Relaxed point defects in Al2WO6 (P-31m)

Each is one defect in a periodic cell, named by the atoms that it adds and removes. Nearby atoms may have rearranged, and its site needn't be the most stable one. Unless it was free, the lattice is the bulk crystal's, which may come from another functional.

Rh in place of one Al atom (Al15O48RhW8), loosely relaxed in r2SCAN:
72
Lattice="9.5107 0 0 4.7553 8.2365 0 2.3777 -4.1182 8.5473" pbc="T T T"
Al 2.403 1.355 0.001
Al 7.106 1.357 -0.001
Rh 9.511 2.745 0
Al 4.755 2.753 0
Al 4.754 5.49 0
Al 9.51 5.521 0
Al 7.124 6.857 0
O 1.572 -0.002 1.026
O 6.322 -0.018 1.025
O 3.983 1.363 1.028
O 6.349 2.757 1.026
O 3.968 4.122 1.031
O 6.331 5.493 1.033
O 11.103 5.477 1.028
O 8.713 6.882 1.026
O 13.478 6.853 1.032
O 8.655 1.292 1.069
O 11.199 2.724 1.071
O 8.685 4.215 1.07
W 4.752 -0.004 2.14
W 9.518 -0.031 2.149
W 7.107 4.13 2.149
W 11.909 4.136 2.149
O 5.542 -1.369 3.246
O 7.935 -0.012 3.248
O 5.542 1.365 3.239
O 10.299 1.359 3.241
O 7.92 2.754 3.231
O 10.316 4.122 3.241
O 10.303 -1.376 3.263
O 3.179 -0.002 3.251
O 12.682 2.758 3.254
O 5.546 4.123 3.261
O 7.908 5.487 3.26
O 12.687 5.488 3.259
Al 7.135 1.372 4.247
Al 2.379 -1.373 4.295
Al 7.13 -1.376 4.273
Al 11.889 1.372 4.274
Al 4.753 2.743 4.274
Al 9.513 2.745 4.251
Al 9.507 5.488 4.273
Al 14.267 5.492 4.299
O 3.974 -1.365 5.305
O 8.713 -1.36 5.299
O 6.343 0.005 5.286
O 11.083 0.002 5.304
O 3.975 1.366 5.292
O 8.716 1.374 5.284
O 6.345 2.74 5.285
O 11.099 2.752 5.295
O 8.707 4.103 5.285
O 13.465 4.116 5.307
O 6.346 5.48 5.315
O 11.097 5.482 5.301
W 4.781 0.007 6.398
W 9.489 0.021 6.397
W 7.131 4.088 6.398
W 11.885 4.115 6.407
O 3.238 -2.824 7.476
O 7.901 -2.754 7.52
O 5.539 -1.362 7.518
O 10.203 -1.389 7.477
O 7.919 0.006 7.515
O 12.715 0.099 7.476
O 5.555 1.374 7.515
O 10.295 1.361 7.52
O 7.923 2.734 7.514
O 12.683 2.766 7.518
O 10.318 4.102 7.521
O 15.074 4.118 7.521
Al 14.274 2.74 8.546

Rh in place of one Al atom (Al15O48RhW8, charge +2, atomic moments summing to 1.9 μB), loosely relaxed in r2SCAN:
72
Lattice="9.5107 0 0 4.7553 8.2365 0 2.3777 -4.1182 8.5473" pbc="T T T"
Al 7.085 1.347 0.004
Rh 9.51 2.737 0.001
Al 4.752 5.486 0
Al 7.127 6.862 0
Al 11.895 6.862 0
O 1.566 0.002 1.023
O 6.322 -0.019 1.032
O 8.665 1.329 1.049
O 3.98 1.37 1.03
O 6.361 2.776 1.02
O 3.961 4.117 1.033
O 8.737 4.183 1.039
O 6.344 5.484 1.034
O 11.108 5.466 1.021
O 8.707 6.881 1.031
O 13.481 6.859 1.035
O 11.14 2.714 1.057
W 4.743 -0.004 2.138
W 9.55 -0.073 2.172
W 7.055 4.134 2.184
W 11.932 4.167 2.178
O 5.545 -1.363 3.25
O 7.946 -0.01 3.238
O 5.533 1.375 3.24
O 10.286 1.354 3.234
O 7.928 2.766 3.22
O 12.663 2.755 3.246
O 10.319 4.129 3.227
O 7.913 5.473 3.25
O 10.307 -1.39 3.267
O 3.175 -0.007 3.255
O 5.538 4.121 3.27
O 12.699 5.489 3.26
Al 7.133 1.377 4.195
Al 9.522 2.76 4.238
Al 2.396 -1.373 4.306
Al 7.13 -1.375 4.271
Al 11.879 1.366 4.273
Al 4.727 2.726 4.278
Al 9.515 5.494 4.275
Al 14.268 5.488 4.35
O 3.979 -1.359 5.317
O 8.718 -1.354 5.307
O 6.354 0.017 5.283
O 11.075 -0.006 5.312
O 3.963 1.346 5.306
O 8.711 1.381 5.277
O 6.342 2.734 5.282
O 11.093 2.751 5.293
O 8.698 4.113 5.292
O 13.467 4.104 5.307
O 6.359 5.48 5.324
O 11.104 5.485 5.296
W 4.83 0.002 6.369
W 9.466 0.065 6.362
W 7.118 4.047 6.375
W 11.877 4.114 6.407
O 3.217 -2.781 7.495
O 7.903 -2.749 7.515
O 10.261 -1.409 7.494
O 5.535 -1.35 7.523
O 7.934 0.004 7.512
O 12.673 0.071 7.506
O 10.289 1.346 7.529
O 5.545 1.367 7.514
O 7.924 2.738 7.511
O 12.688 2.77 7.514
O 10.309 4.104 7.516
O 15.084 4.123 7.524
Al 4.795 -2.763 8.544
Al 7.134 -1.368 8.546
Al 11.892 1.434 8.545

Rh in place of one Al atom (Al15O48RhW8, charge +4, atomic moments summing to 1.9 μB), loosely relaxed in r2SCAN:
72
Lattice="9.5107 0 0 4.7553 8.2365 0 2.3777 -4.1182 8.5473" pbc="T T T"
Rh 9.505 2.742 0
Al 9.518 5.551 0.003
Al 7.129 6.86 0
Al 11.899 6.863 0.002
O 1.558 0.01 1.015
O 6.323 -0.021 1.03
O 3.987 1.368 1.032
O 8.673 1.368 1.041
O 11.12 2.699 1.044
O 6.372 2.776 1.008
O 3.96 4.118 1.034
O 8.749 4.165 1.045
O 6.342 5.492 1.037
O 11.112 5.459 1.014
O 8.706 6.88 1.032
O 13.486 6.865 1.042
W 4.736 -0.008 2.144
W 9.565 -0.102 2.197
W 7.042 4.149 2.189
W 11.947 4.188 2.187
O 7.946 -0.011 3.229
O 5.523 1.377 3.237
O 10.283 1.351 3.226
O 7.926 2.766 3.207
O 12.648 2.755 3.24
O 10.325 4.132 3.224
O 5.547 -1.362 3.252
O 10.31 -1.394 3.277
O 3.169 -0.015 3.262
O 5.533 4.12 3.267
O 7.909 5.47 3.251
O 12.707 5.492 3.264
Al 7.128 1.382 4.156
Al 9.518 2.764 4.212
Al 2.399 -1.378 4.335
Al 7.13 -1.376 4.273
Al 11.866 1.36 4.273
Al 4.715 2.721 4.273
Al 9.519 5.496 4.273
Al 14.273 5.481 4.391
O 3.987 -1.361 5.322
O 8.719 -1.351 5.317
O 6.356 0.02 5.281
O 11.068 -0.007 5.319
O 3.956 1.339 5.306
O 8.704 1.388 5.27
O 6.336 2.731 5.279
O 11.083 2.751 5.285
O 8.693 4.114 5.294
O 13.466 4.093 5.31
O 6.36 5.479 5.339
O 11.106 5.483 5.293
W 9.451 0.095 6.349
W 4.845 0.014 6.359
W 7.116 4.023 6.357
W 11.873 4.104 6.403
O 7.899 -2.752 7.515
O 3.226 -2.745 7.503
O 10.277 -1.412 7.506
O 5.529 -1.345 7.533
O 7.934 0.007 7.505
O 12.655 0.042 7.503
O 10.299 1.343 7.533
O 5.547 1.369 7.511
O 7.928 2.745 7.509
O 12.69 2.766 7.515
O 10.311 4.098 7.516
O 15.102 4.128 7.538
Al 4.812 -2.771 8.544
Al 9.458 -2.776 8.546
Al 7.138 -1.366 8.544
Al 7.133 1.372 8.546

Rh in place of one Al atom (Al15O48RhW8, charge -2, atomic moments summing to 1.9 μB), loosely relaxed in r2SCAN:
72
Lattice="9.5107 0 0 4.7553 8.2365 0 2.3777 -4.1182 8.5473" pbc="T T T"
Al 2.406 1.353 0
Al 7.103 1.355 -0.001
Rh 9.512 2.745 -0.001
Al 4.756 5.491 -0.001
Al 9.509 5.524 0
Al 7.119 6.854 -0.001
Al 11.901 6.854 0
O 1.588 -0.003 1.017
O 6.321 -0.021 1.022
O 3.986 1.361 1.027
O 6.338 2.744 1.016
O 3.974 4.127 1.025
O 6.325 5.495 1.025
O 11.096 5.491 1.018
O 13.479 6.846 1.027
O 8.713 6.887 1.025
O 8.636 1.271 1.079
O 11.226 2.717 1.082
O 8.674 4.245 1.081
W 4.755 -0.002 2.147
W 9.511 -0.016 2.142
W 7.121 4.123 2.142
W 11.9 4.122 2.14
O 5.541 -1.371 3.244
O 3.18 -0.005 3.248
O 5.546 1.361 3.23
O 10.309 1.37 3.247
O 7.919 2.742 3.23
O 10.307 4.12 3.25
O 10.311 -1.382 3.267
O 7.927 -0.007 3.256
O 12.69 2.753 3.273
O 5.532 4.126 3.267
O 7.91 5.495 3.274
O 12.685 5.501 3.269
Al 2.372 -1.378 4.291
Al 7.139 -1.37 4.273
Al 7.139 1.368 4.268
Al 11.892 1.374 4.273
Al 4.761 2.747 4.273
Al 9.505 2.742 4.255
Al 9.5 5.484 4.273
Al 14.265 5.497 4.278
O 3.967 -1.372 5.297
O 8.713 -1.37 5.291
O 6.352 -0.002 5.277
O 11.097 0.004 5.299
O 3.975 1.376 5.273
O 8.716 1.383 5.279
O 6.341 2.726 5.28
O 11.098 2.754 5.299
O 8.715 4.102 5.271
O 13.463 4.121 5.315
O 6.335 5.485 5.316
O 11.095 5.483 5.302
W 4.766 0.006 6.407
W 9.498 0.007 6.405
W 7.133 4.103 6.405
W 11.887 4.117 6.399
O 3.259 -2.849 7.464
O 7.898 -2.753 7.524
O 5.548 -1.375 7.528
O 10.175 -1.394 7.467
O 7.914 0.012 7.52
O 12.722 0.126 7.465
O 5.561 1.377 7.521
O 10.303 1.376 7.529
O 7.922 2.729 7.521
O 12.682 2.77 7.519
O 10.321 4.101 7.523
O 15.057 4.115 7.53
Al 7.132 -1.359 8.546

Rh in place of one Al atom (Al15O48RhW8, charge -4), loosely relaxed in r2SCAN:
72
Lattice="9.5107 0 0 4.7553 8.2365 0 2.3777 -4.1182 8.5473" pbc="T T T"
Al 2.407 1.35 0
Al 7.102 1.354 -0.001
Rh 9.513 2.745 0.001
Al 4.755 5.49 0
Al 9.506 5.526 0.001
Al 7.116 6.852 0
Al 11.901 6.853 0.002
O 1.599 -0.004 1.011
O 6.331 -0.021 1.016
O 3.983 1.363 1.023
O 6.331 2.737 1.011
O 3.98 4.127 1.019
O 6.318 5.497 1.019
O 11.091 5.497 1.012
O 13.478 6.84 1.023
O 8.708 6.887 1.02
O 8.628 1.261 1.082
O 11.238 2.712 1.082
O 8.665 4.267 1.088
W 4.757 -0.002 2.148
W 9.506 -0.01 2.136
W 7.127 4.123 2.136
W 11.898 4.115 2.136
O 5.544 -1.371 3.249
O 5.551 1.362 3.232
O 7.922 2.737 3.233
O 10.317 -1.389 3.272
O 3.172 -0.006 3.252
O 7.92 -0.002 3.261
O 10.313 1.379 3.251
O 12.693 2.748 3.28
O 5.519 4.126 3.27
O 10.3 4.12 3.251
O 7.917 5.501 3.286
O 12.685 5.511 3.273
Al 2.371 -1.38 4.287
Al 7.145 -1.367 4.273
Al 7.14 1.367 4.278
Al 11.891 1.374 4.273
Al 4.764 2.748 4.274
Al 9.503 2.742 4.259
Al 9.5 5.484 4.273
Al 14.265 5.498 4.268
O 3.963 -1.378 5.295
O 8.714 -1.378 5.286
O 6.361 -0.007 5.273
O 11.107 0.004 5.294
O 3.972 1.379 5.265
O 8.713 1.392 5.273
O 6.335 2.715 5.275
O 11.093 2.748 5.294
O 8.724 4.105 5.26
O 13.466 4.125 5.314
O 6.332 5.49 5.313
O 11.096 5.485 5.297
W 4.759 0.008 6.41
W 9.501 0 6.41
W 7.135 4.11 6.41
W 11.889 4.118 6.398
O 3.275 -2.865 7.457
O 7.903 -2.745 7.53
O 5.55 -1.381 7.534
O 10.163 -1.396 7.464
O 7.908 0.014 7.524
O 12.724 0.139 7.466
O 5.564 1.381 7.528
O 10.306 1.384 7.534
O 7.92 2.722 7.527
O 12.683 2.766 7.524
O 10.318 4.097 7.528
O 15.047 4.112 7.536
Al 7.131 -1.359 8.544

Rh in place of one Al atom (Al15O48RhW8, charge -3, atomic moments summing to 1 μB), loosely relaxed in r2SCAN:
72
Lattice="9.5107 0 0 4.7553 8.2365 0 2.3777 -4.1182 8.5473" pbc="T T T"
Al 2.402 1.358 0.004
Al 7.101 1.362 0.004
Al 4.751 2.766 0.003
Rh 9.512 2.754 0.005
Al 4.751 5.498 0.005
Al 9.502 5.532 0.006
Al 7.11 6.859 0.005
Al 11.897 6.862 0.006
O 1.588 0.002 1.02
O 6.32 -0.013 1.025
O 3.979 1.368 1.028
O 6.329 2.745 1.017
O 3.971 4.132 1.026
O 6.316 5.503 1.025
O 11.088 5.502 1.019
O 8.706 6.897 1.028
O 13.473 6.851 1.031
O 8.634 1.278 1.081
O 11.219 2.717 1.084
O 8.665 4.269 1.092
W 9.506 -0.01 2.148
W 7.119 4.13 2.147
W 11.898 4.128 2.146
W 4.751 0.006 2.154
O 5.543 1.367 3.234
O 7.918 2.744 3.237
O 5.539 -1.364 3.251
O 10.311 -1.377 3.274
O 3.172 0.001 3.254
O 7.919 0.004 3.263
O 10.308 1.383 3.255
O 12.687 2.754 3.282
O 5.517 4.132 3.274
O 10.302 4.128 3.256
O 7.912 5.508 3.286
O 12.681 5.515 3.278
Al 2.369 -1.374 4.297
Al 7.139 -1.361 4.278
Al 7.134 1.378 4.278
Al 11.887 1.38 4.279
Al 4.759 2.755 4.279
Al 9.498 2.751 4.26
Al 9.495 5.49 4.278
Al 14.263 5.502 4.278
O 3.963 -1.366 5.301
O 8.711 -1.368 5.295
O 6.355 0.002 5.279
O 11.1 0.011 5.302
O 3.966 1.386 5.274
O 8.712 1.395 5.282
O 6.33 2.724 5.282
O 11.092 2.759 5.303
O 8.72 4.111 5.27
O 13.458 4.13 5.323
O 6.327 5.498 5.319
O 11.092 5.492 5.306
W 4.762 0.015 6.411
W 9.493 0.013 6.409
W 7.13 4.113 6.41
W 11.884 4.124 6.402
O 3.267 -2.852 7.465
O 7.896 -2.744 7.53
O 5.546 -1.373 7.538
O 10.173 -1.385 7.477
O 7.906 0.019 7.526
O 12.711 0.135 7.473
O 5.556 1.385 7.531
O 10.299 1.387 7.537
O 7.916 2.73 7.532
O 12.677 2.775 7.527
O 10.319 4.104 7.529
O 15.044 4.12 7.541

Rh in place of one Al atom (Al15O48RhW8, charge -1, atomic moments summing to 1 μB), loosely relaxed in r2SCAN:
72
Lattice="9.5107 0 0 4.7553 8.2365 0 2.3777 -4.1182 8.5473" pbc="T T T"
Al 2.403 1.354 0.001
Al 7.106 1.356 -0.001
Rh 9.51 2.744 0
Al 4.756 2.756 -0.001
Al 4.755 5.49 -0.001
Al 7.119 6.854 0
Al 11.9 6.857 -0.001
O 1.582 -0.003 1.021
O 6.32 -0.02 1.023
O 3.983 1.362 1.027
O 6.342 2.749 1.021
O 3.969 4.123 1.028
O 6.327 5.492 1.027
O 11.099 5.483 1.023
O 13.477 6.848 1.029
O 8.713 6.884 1.024
O 8.648 1.282 1.069
O 11.209 2.725 1.073
O 8.678 4.233 1.076
W 4.753 -0.004 2.145
W 9.516 -0.024 2.148
W 7.114 4.126 2.147
W 11.906 4.132 2.148
O 5.543 -1.37 3.246
O 3.18 -0.003 3.249
O 5.543 1.362 3.234
O 10.307 1.368 3.245
O 7.922 2.746 3.231
O 10.312 4.121 3.244
O 10.307 -1.379 3.265
O 7.93 -0.009 3.254
O 12.686 2.757 3.263
O 5.536 4.124 3.263
O 7.911 5.494 3.267
O 12.686 5.493 3.262
Al 2.375 -1.376 4.294
Al 7.135 -1.372 4.274
Al 7.137 1.372 4.256
Al 11.89 1.373 4.273
Al 4.758 2.746 4.273
Al 9.508 2.744 4.251
Al 9.502 5.486 4.273
Al 14.269 5.494 4.29
O 3.969 -1.368 5.303
O 8.714 -1.366 5.295
O 6.347 0.003 5.284
O 11.093 0.004 5.302
O 3.976 1.371 5.281
O 8.717 1.377 5.282
O 6.342 2.731 5.283
O 11.1 2.754 5.297
O 8.715 4.103 5.278
O 13.463 4.119 5.311
O 6.34 5.486 5.316
O 11.097 5.484 5.301
W 4.775 0.007 6.399
W 9.493 0.016 6.397
W 7.132 4.096 6.399
W 11.885 4.116 6.402
O 3.25 -2.838 7.47
O 7.9 -2.754 7.522
O 5.544 -1.369 7.524
O 10.194 -1.39 7.478
O 7.915 0.008 7.517
O 12.721 0.11 7.473
O 5.557 1.374 7.518
O 10.299 1.369 7.524
O 7.921 2.731 7.518
O 12.682 2.767 7.519
O 10.32 4.102 7.522
O 15.063 4.116 7.525
Al 11.886 1.402 8.546

Rh in place of one Al atom (Al15O48RhW8, charge +1, atomic moments summing to 1 μB), loosely relaxed in r2SCAN:
72
Lattice="9.5107 0 0 4.7553 8.2365 0 2.3777 -4.1182 8.5473" pbc="T T T"
Al 2.415 1.351 0
Al 7.095 1.351 -0.001
Rh 9.511 2.743 -0.001
Al 4.756 2.752 0
Al 4.753 5.489 0
Al 9.511 5.532 0
Al 7.125 6.858 -0.001
Al 11.895 6.859 -0.001
O 1.568 -0.003 1.024
O 6.323 -0.019 1.028
O 3.984 1.365 1.03
O 6.351 2.763 1.024
O 3.962 4.12 1.032
O 6.335 5.49 1.034
O 11.106 5.475 1.026
O 8.71 6.881 1.028
O 13.48 6.86 1.033
O 8.661 1.32 1.056
O 11.172 2.715 1.057
O 8.703 4.198 1.058
W 4.749 -0.004 2.141
W 9.536 -0.05 2.164
W 7.086 4.129 2.162
W 11.916 4.157 2.163
O 5.544 -1.367 3.249
O 7.941 -0.01 3.243
O 5.538 1.369 3.241
O 10.293 1.357 3.238
O 7.923 2.76 3.227
O 12.67 2.757 3.247
O 10.32 4.123 3.235
O 10.305 -1.383 3.264
O 3.176 -0.004 3.253
O 5.543 4.123 3.264
O 7.91 5.481 3.255
O 12.694 5.49 3.258
Al 7.134 1.374 4.225
Al 9.517 2.753 4.249
Al 2.388 -1.373 4.298
Al 7.131 -1.376 4.273
Al 11.886 1.37 4.273
Al 4.74 2.735 4.273
Al 9.511 5.49 4.273
Al 14.268 5.489 4.321
O 3.977 -1.363 5.312
O 8.717 -1.356 5.303
O 6.348 0.01 5.287
O 11.078 -0.003 5.307
O 3.97 1.356 5.3
O 8.712 1.378 5.283
O 6.343 2.737 5.283
O 11.096 2.75 5.294
O 8.702 4.109 5.291
O 13.467 4.11 5.305
O 6.353 5.481 5.319
O 11.1 5.483 5.297
W 4.804 0.003 6.383
W 9.482 0.044 6.383
W 7.12 4.07 6.384
W 11.882 4.113 6.405
O 3.233 -2.799 7.488
O 7.9 -2.753 7.517
O 5.54 -1.357 7.52
O 10.228 -1.397 7.488
O 7.927 0.006 7.514
O 12.693 0.078 7.491
O 5.549 1.37 7.514
O 10.292 1.359 7.521
O 7.922 2.741 7.512
O 12.685 2.766 7.516
O 10.315 4.101 7.519
O 15.08 4.118 7.523

Rh in place of one Al atom (Al15O48RhW8, charge +3, atomic moments summing to 2.8 μB), loosely relaxed in r2SCAN:
72
Lattice="9.5107 0 0 4.7553 8.2365 0 2.3777 -4.1182 8.5473" pbc="T T T"
Al 7.072 1.337 -0.001
Rh 9.507 2.743 0
Al 4.75 5.487 -0.001
Al 9.516 5.556 0.001
Al 7.128 6.86 -0.001
Al 11.893 6.862 0.002
O 1.551 0.007 1.014
O 6.323 -0.022 1.034
O 3.986 1.369 1.034
O 8.665 1.361 1.037
O 11.126 2.699 1.04
O 6.37 2.779 1.014
O 3.959 4.116 1.035
O 8.743 4.167 1.04
O 6.34 5.489 1.037
O 11.11 5.456 1.015
O 8.703 6.876 1.033
O 13.482 6.865 1.038
W 4.741 -0.008 2.141
W 9.56 -0.099 2.196
W 7.04 4.147 2.193
W 11.946 4.188 2.193
O 7.95 -0.01 3.234
O 5.529 1.379 3.238
O 10.283 1.352 3.227
O 7.93 2.769 3.213
O 12.651 2.755 3.237
O 10.325 4.13 3.22
O 5.549 -1.362 3.251
O 10.312 -1.394 3.277
O 3.171 -0.01 3.257
O 5.535 4.121 3.272
O 7.913 5.47 3.251
O 12.709 5.495 3.263
Al 7.131 1.38 4.168
Al 9.526 2.768 4.225
Al 2.406 -1.373 4.321
Al 7.131 -1.376 4.273
Al 11.874 1.363 4.273
Al 4.714 2.72 4.273
Al 9.521 5.496 4.273
Al 14.272 5.484 4.378
O 3.986 -1.362 5.327
O 8.722 -1.349 5.313
O 6.359 0.02 5.282
O 11.069 -0.009 5.319
O 3.958 1.341 5.309
O 8.706 1.39 5.27
O 6.337 2.731 5.274
O 11.089 2.75 5.29
O 8.695 4.117 5.294
O 13.47 4.097 5.309
O 6.365 5.482 5.333
O 11.107 5.485 5.295
W 4.847 0.014 6.353
W 9.451 0.09 6.351
W 7.113 4.022 6.353
W 11.875 4.108 6.405
O 7.898 -2.751 7.511
O 3.225 -2.749 7.506
O 10.267 -1.414 7.51
O 5.525 -1.345 7.531
O 7.932 0.005 7.509
O 12.656 0.047 7.507
O 10.293 1.339 7.532
O 5.544 1.369 7.511
O 7.924 2.744 7.51
O 12.689 2.765 7.512
O 10.308 4.097 7.514
O 15.103 4.126 7.533
Al 4.814 -2.774 8.546
Al 7.135 -1.369 8.545

Rh in place of one Al atom (Al15O48RhW8, charge +3, atomic moments summing to 2.7 μB), loosely relaxed in HSE06:
72
Lattice="9.5107 0 0 4.7553 8.2365 0 2.3777 -4.1182 8.5473" pbc="T T T"
Rh 9.504 2.741 0
Al 4.749 5.486 0
Al 9.516 5.55 0.002
Al 7.129 6.86 -0.001
Al 11.893 6.863 0.001
O 1.545 0.005 1.018
O 6.317 -0.02 1.035
O 3.984 1.363 1.033
O 8.676 1.378 1.023
O 11.106 2.7 1.029
O 6.375 2.785 1.016
O 3.952 4.114 1.036
O 8.749 4.153 1.03
O 11.115 5.45 1.017
O 6.345 5.484 1.037
O 8.707 6.879 1.033
O 13.485 6.873 1.04
W 4.739 -0.009 2.141
W 9.566 -0.102 2.198
W 7.041 4.146 2.192
W 11.944 4.189 2.192
O 5.549 -1.355 3.249
O 7.955 -0.007 3.229
O 10.275 1.347 3.225
O 5.524 1.377 3.235
O 7.93 2.774 3.208
O 12.646 2.757 3.234
O 10.332 4.13 3.217
O 7.914 5.465 3.247
O 10.31 -1.393 3.276
O 3.176 -0.011 3.255
O 5.542 4.121 3.27
O 12.708 5.489 3.261
Al 7.129 1.382 4.156
Al 9.527 2.773 4.221
Al 2.411 -1.374 4.326
Al 7.133 -1.374 4.272
Al 11.871 1.362 4.273
Al 4.709 2.717 4.274
Al 9.524 5.498 4.273
Al 14.272 5.481 4.391
O 3.989 -1.356 5.329
O 8.728 -1.346 5.317
O 6.354 0.022 5.284
O 11.061 -0.013 5.322
O 3.957 1.335 5.313
O 8.705 1.387 5.271
O 6.341 2.738 5.277
O 11.09 2.754 5.291
O 8.691 4.12 5.298
O 13.465 4.094 5.312
O 6.368 5.479 5.337
O 11.113 5.482 5.297
W 9.451 0.096 6.348
W 4.848 0.011 6.353
W 7.113 4.024 6.356
W 11.873 4.107 6.405
O 7.896 -2.757 7.51
O 3.216 -2.737 7.516
O 10.286 -1.413 7.523
O 5.523 -1.337 7.528
O 7.941 0.003 7.507
O 12.647 0.029 7.519
O 10.288 1.334 7.529
O 5.539 1.364 7.509
O 7.923 2.751 7.509
O 12.683 2.767 7.513
O 10.312 4.1 7.514
O 15.111 4.127 7.531
Al 4.809 -2.771 8.545
Al 9.45 -2.781 8.546
Al 7.136 -1.37 8.545

Rh in place of one Al atom (Al15O48RhW8, charge +2, atomic moments summing to 1.9 μB), loosely relaxed in HSE06:
72
Lattice="9.5107 0 0 4.7553 8.2365 0 2.3777 -4.1182 8.5473" pbc="T T T"
Al 7.093 1.343 0.003
Rh 9.507 2.744 0.001
Al 4.751 5.485 -0.001
Al 7.128 6.861 0.001
Al 11.896 6.862 -0.001
O 1.56 -0.004 1.028
O 6.318 -0.018 1.034
O 8.678 1.346 1.041
O 3.981 1.362 1.031
O 11.127 2.716 1.041
O 6.367 2.777 1.023
O 3.955 4.113 1.033
O 8.74 4.161 1.029
O 6.348 5.479 1.037
O 11.116 5.463 1.025
O 8.712 6.88 1.031
O 13.486 6.867 1.035
W 4.744 -0.005 2.138
W 9.548 -0.064 2.171
W 7.049 4.133 2.186
W 11.929 4.17 2.174
O 5.543 -1.357 3.249
O 7.948 -0.006 3.237
O 5.528 1.373 3.238
O 10.282 1.352 3.234
O 7.926 2.774 3.218
O 12.659 2.76 3.241
O 10.326 4.128 3.223
O 7.912 5.466 3.244
O 10.3 -1.382 3.265
O 3.179 -0.007 3.252
O 5.543 4.122 3.267
O 12.698 5.484 3.256
Al 7.13 1.38 4.189
Al 9.524 2.766 4.236
Al 2.396 -1.374 4.306
Al 7.132 -1.374 4.269
Al 11.878 1.366 4.273
Al 4.722 2.723 4.283
Al 9.517 5.493 4.273
Al 14.268 5.49 4.359
O 3.981 -1.355 5.318
O 8.722 -1.347 5.313
O 6.346 0.018 5.287
O 11.066 -0.009 5.315
O 3.962 1.34 5.312
O 8.712 1.379 5.28
O 6.346 2.743 5.283
O 11.096 2.756 5.295
O 8.695 4.115 5.296
O 13.462 4.104 5.309
O 6.36 5.478 5.324
O 11.109 5.482 5.297
W 4.828 0 6.368
W 9.467 0.073 6.364
W 7.119 4.055 6.379
W 11.877 4.114 6.407
O 3.209 -2.77 7.503
O 7.904 -2.756 7.515
O 10.278 -1.403 7.508
O 5.531 -1.348 7.519
O 7.94 0.001 7.511
O 12.667 0.048 7.514
O 10.288 1.342 7.525
O 5.54 1.36 7.511
O 7.921 2.746 7.512
O 12.683 2.77 7.513
O 10.315 4.103 7.516
O 15.093 4.116 7.519
Al 4.792 -2.767 8.545
Al 7.135 -1.371 8.545
Al 11.896 1.425 8.545

Rh in place of one Al atom (Al15O48RhW8, charge +1, atomic moments summing to 1 μB), loosely relaxed in HSE06:
72
Lattice="9.5107 0 0 4.7553 8.2365 0 2.3777 -4.1182 8.5473" pbc="T T T"
Al 2.41 1.354 0
Al 7.1 1.354 -0.001
Rh 9.511 2.743 -0.001
Al 4.757 2.752 0
Al 4.752 5.488 0
Al 9.511 5.526 0
Al 7.126 6.859 -0.001
Al 11.895 6.86 -0.001
O 1.562 -0.005 1.029
O 6.319 -0.016 1.029
O 8.674 1.329 1.048
O 3.983 1.36 1.03
O 11.158 2.721 1.049
O 6.353 2.768 1.029
O 3.954 4.119 1.033
O 6.339 5.484 1.035
O 11.11 5.47 1.029
O 8.715 6.883 1.029
O 13.483 6.867 1.034
O 8.703 4.183 1.05
W 4.749 -0.005 2.14
W 9.536 -0.047 2.163
W 7.089 4.129 2.161
W 11.914 4.155 2.163
O 5.542 -1.361 3.247
O 3.181 -0.004 3.249
O 7.945 -0.009 3.24
O 5.535 1.365 3.238
O 10.288 1.353 3.237
O 7.922 2.764 3.226
O 12.667 2.76 3.243
O 10.325 4.122 3.233
O 10.3 -1.377 3.26
O 5.552 4.124 3.26
O 7.91 5.477 3.251
O 12.691 5.483 3.255
Al 7.134 1.374 4.221
Al 2.39 -1.373 4.297
Al 7.132 -1.375 4.273
Al 11.885 1.37 4.273
Al 4.738 2.734 4.273
Al 9.517 2.754 4.251
Al 9.512 5.49 4.273
Al 14.268 5.488 4.325
O 3.979 -1.358 5.315
O 8.721 -1.353 5.306
O 6.34 0.011 5.291
O 11.072 -0.005 5.309
O 3.971 1.352 5.304
O 8.714 1.37 5.286
O 6.348 2.744 5.286
O 11.099 2.755 5.298
O 8.698 4.111 5.295
O 13.462 4.109 5.308
O 6.356 5.477 5.32
O 11.105 5.479 5.3
W 4.803 0.002 6.383
W 9.484 0.042 6.385
W 7.12 4.072 6.385
W 11.882 4.113 6.406
O 3.221 -2.791 7.495
O 7.901 -2.757 7.516
O 5.538 -1.351 7.517
O 10.241 -1.389 7.496
O 7.933 0.006 7.513
O 12.691 0.062 7.5
O 5.544 1.365 7.513
O 10.288 1.355 7.517
O 7.918 2.747 7.512
O 12.68 2.767 7.516
O 10.319 4.104 7.518
O 15.086 4.117 7.518
